Relaxed structures from a DFT study of the aqueous equilibrium [MoO2(C2O4)(OH)(H2O)]⁻ ⇌ [MoO3(C2O4)(H2O)]²⁻ + H⁺; ligand, in any protonation state: oxalate

They can include metastable forms and fragments. Learned potentials proposed many of the starting structures.

A dissolved species (2 C, 1 Mo and 7 O atoms, charge -2, singlet), relaxed in B3LYP-D4 in a continuum of water:
10
pbc="F F F"
Mo -0.818 -1.118 -0.686
O -0.966 0.521 0.622
C 0.046 1.256 0.968
O -0.012 2.211 1.731
C 1.379 0.804 0.307
O 1.226 -0.212 -0.45
O 2.428 1.409 0.536
O -2.536 -1.298 -0.475
O -0.144 -2.626 -0.155
O -0.602 -0.947 -2.399

A dissolved species (2 C, 2 H, 1 Mo and 8 O atoms, charge -2, singlet), relaxed in B3LYP-D4 in a continuum of water:
13
pbc="F F F"
Mo 0.55 0.498 -1.233
O 0.633 0.662 1.018
C -0.137 -0.053 1.745
O -0.196 -0.031 2.979
C -1.061 -1.028 0.939
O -0.932 -0.947 -0.33
O -1.829 -1.785 1.543
O 1.809 -0.938 -0.788
O -1.015 1.652 -0.989
O 0.252 -0.115 -2.808
O 1.627 1.823 -1.408
H 2.14 -0.922 0.124
H -1.841 1.184 -0.791

A dissolved species (2 C, 2 H, 1 Mo and 8 O atoms, charge -2, singlet), relaxed in B3LYP-D4 in a continuum of water:
13
pbc="F F F"
Mo 1.1 0.482 -0.841
O 0.712 -1.256 0.468
C 0.01 -1.13 1.531
O -0.229 -2.017 2.354
C -0.555 0.309 1.729
O -0.223 1.118 0.79
O -1.246 0.586 2.711
O 0.643 1.938 -1.685
O 2.578 0.88 -0.023
O -1.176 -0.293 -1.448
O 1.546 -0.653 -2.087
H -1.862 0.292 -1.089
H -1.296 -0.255 -2.41

A dissolved species with 12 outer waters (2 C, 26 H, 1 Mo and 20 O atoms, charge -2, singlet), relaxed in B3LYP-D4 in a continuum of water:
49
pbc="F F F"
Mo 1.643 0.088 0.054
O 0.83 -1.38 1.489
C -0.055 -1.009 2.322
O -0.736 -1.766 3.031
C -0.227 0.534 2.4
O 0.532 1.16 1.581
O -1.014 1.061 3.189
O 1.594 1.536 -0.928
O 3.12 0.208 0.935
O -0.628 -0.164 -0.487
O 1.906 -1.26 -1.054
H -1.152 0.646 -0.736
H -0.888 -0.872 -1.123
O 0.982 -1.412 -3.628
H 0.07 -1.696 -3.42
H 1.404 -1.401 -2.736
O 1.942 3.387 2.65
H 1.124 3.896 2.787
H 1.6 2.568 2.241
O 0.451 -3.695 -0.795
H 1.02 -2.898 -0.751
H 0.14 -3.854 0.127
O -1.317 -2.215 -2.199
H -0.798 -2.894 -1.692
H -2.235 -2.522 -2.211
O -1.734 1.962 -3.88
H -0.758 1.773 -3.826
H -1.799 2.833 -4.299
O -0.502 -4.27 1.775
H -1.39 -4.658 1.733
H -0.616 -3.431 2.278
O -0.115 3.723 -0.228
H -0.338 3.729 0.729
H 0.557 3.018 -0.344
O -2.745 -1.229 4.872
H -2.85 -0.272 4.97
H -2.023 -1.326 4.21
O -2.077 2.011 -1.139
H -2.028 2.04 -2.124
H -1.447 2.71 -0.838
O -0.937 3.796 2.484
H -1.052 2.866 2.786
H -1.783 4.235 2.66
O 0.891 1.357 -3.61
H 0.916 0.375 -3.713
H 1.124 1.493 -2.663
O 4.134 -2.848 -0.756
H 3.333 -2.285 -0.862
H 3.931 -3.65 -1.259

A dissolved species with 12 outer waters (2 C, 26 H, 1 Mo and 20 O atoms, charge -2, singlet), relaxed in B3LYP-D4 in a continuum of water:
49
pbc="F F F"
Mo -0.094 0.485 -0.381
O 0.068 -1.595 0.266
C -0.052 -1.894 1.503
O 0.064 -3.025 1.984
C -0.371 -0.668 2.406
O -0.434 0.437 1.766
O -0.54 -0.809 3.62
O -0.783 2.081 -0.424
O 1.619 0.744 -0.147
O -2.313 -0.266 -0.116
O -0.225 -0.114 -2.031
H -2.908 0.519 -0.194
H -2.547 -0.818 -0.901
O 0.278 -3.857 4.62
H 0.173 -3.481 3.716
H 0.058 -3.121 5.21
O 2.786 -0.465 2.241
H 3.049 -1.332 1.86
H 2.365 -0.005 1.491
O -3.696 1.111 -3.301
H -4.334 1.366 -3.984
H -2.806 1.385 -3.642
O 0.594 4.407 0.337
H 1.457 3.992 0.556
H 0.042 3.642 0.07
O 1.276 -2.167 -3.022
H 0.678 -1.438 -2.728
H 1.429 -2.001 -3.964
O -2.667 -1.424 -2.597
H -1.736 -1.124 -2.634
H -3.166 -0.646 -2.93
O 3.478 -2.82 0.865
H 4.406 -3.08 0.963
H 3.445 -2.306 0.016
O -3.583 2.11 -0.696
H -2.644 2.385 -0.652
H -3.712 1.846 -1.636
O 3.269 -1.215 -1.328
H 2.641 -1.609 -1.978
H 2.752 -0.488 -0.918
O -1.137 1.487 5.066
H -1.2 1.189 5.985
H -0.922 0.673 4.554
O 2.963 2.943 0.824
H 3.112 2.783 1.769
H 2.527 2.121 0.5
O -1.109 1.675 -3.92
H -0.729 1.032 -3.274
H -0.821 1.354 -4.788

A dissolved species with 12 outer waters (2 C, 24 H, 1 Mo and 19 O atoms, charge -2, singlet), relaxed in B3LYP-D4 in a continuum of water:
46
pbc="F F F"
Mo -0.497 0.824 -0.694
O 0.782 -0.27 0.713
C 2.049 -0.257 0.572
O 2.869 -0.816 1.31
C 2.529 0.568 -0.654
O 1.572 1.009 -1.375
O 3.732 0.768 -0.852
O -1.885 0.008 0.025
O -1.006 1.291 -2.287
O -0.35 2.316 0.191
O -1.386 -2.801 0.148
H -1.057 -2.953 1.065
H -1.779 -1.907 0.204
O -0.801 -2.872 2.858
H -1.315 -2.031 2.905
H 0.11 -2.598 3.101
O -1.961 -0.895 -3.701
H -1.658 0.005 -3.447
H -2.71 -1.049 -3.075
O -2.039 -0.359 2.803
H -1.969 -0.173 1.84
H -1.252 0.066 3.212
O -0.03 -1.287 -1.694
H -0.34 -1.983 -1.065
H -0.623 -1.37 -2.475
O 1.373 2.567 2.417
H 0.788 2.504 1.636
H 1.04 1.865 3.016
O 3.766 3.358 -1.933
H 3.851 2.43 -1.618
H 4.521 3.822 -1.541
O 0.307 0.542 4.041
H 0.23 0.739 4.987
H 0.84 -0.29 3.982
O 1.682 -1.777 3.548
H 2.337 -2.146 4.158
H 2.181 -1.493 2.738
O -3.835 -0.991 -1.668
H -4.053 -1.87 -1.323
H -3.188 -0.622 -1.021
O -2.693 -1.114 -6.348
H -2.04 -1.708 -6.747
H -2.419 -1.041 -5.402
O 1.353 4.381 -0.836
H 2.168 3.971 -1.199
H 0.806 3.637 -0.515

A dissolved species with 12 outer waters (2 C, 24 H, 1 Mo and 19 O atoms, charge -2, singlet), relaxed in B3LYP-D4 in a continuum of water:
46
pbc="F F F"
Mo -0.18 0.946 0.226
O 1.382 -0.306 0.817
C 2.266 -0.77 -0.008
O 3.205 -1.486 0.311
C 2.009 -0.312 -1.469
O 0.978 0.43 -1.568
O 2.752 -0.658 -2.391
O -0.687 0.874 1.905
O -1.598 0.474 -0.659
O 0.134 2.626 -0.053
O -2.181 -1.423 2.483
H -1.572 -0.656 2.419
H -2.928 -1.137 1.918
O 4.702 -2.588 -3.118
H 4.016 -1.932 -2.886
H 5.115 -2.783 -2.249
O -2.056 -2.192 -1.534
H -1.878 -1.254 -1.316
H -2.966 -2.345 -1.192
O -1.507 4.371 1.529
H -2.192 3.723 1.796
H -0.956 3.874 0.891
O -4.57 -2.497 -0.305
H -5.339 -2.455 -0.893
H -4.532 -1.615 0.126
O -0.768 -3.178 0.779
H -1.146 -2.904 -0.086
H -1.244 -2.607 1.421
O -3.975 0.016 0.697
H -3.179 0.181 0.145
H -3.954 0.748 1.348
O -3.134 2.146 2.366
H -2.275 1.668 2.332
H -3.366 2.186 3.306
O 2.909 3.052 -0.664
H 3.218 3.777 -0.102
H 1.963 2.952 -0.435
O 5.521 -2.9 -0.441
H 4.74 -2.37 -0.178
H 6.284 -2.351 -0.204
O 0.188 3.051 3.509
H -0.318 3.692 2.97
H -0.011 2.204 3.06
O 2.082 0.151 -4.983
H 2.318 -0.125 -4.069
H 2.729 -0.299 -5.547
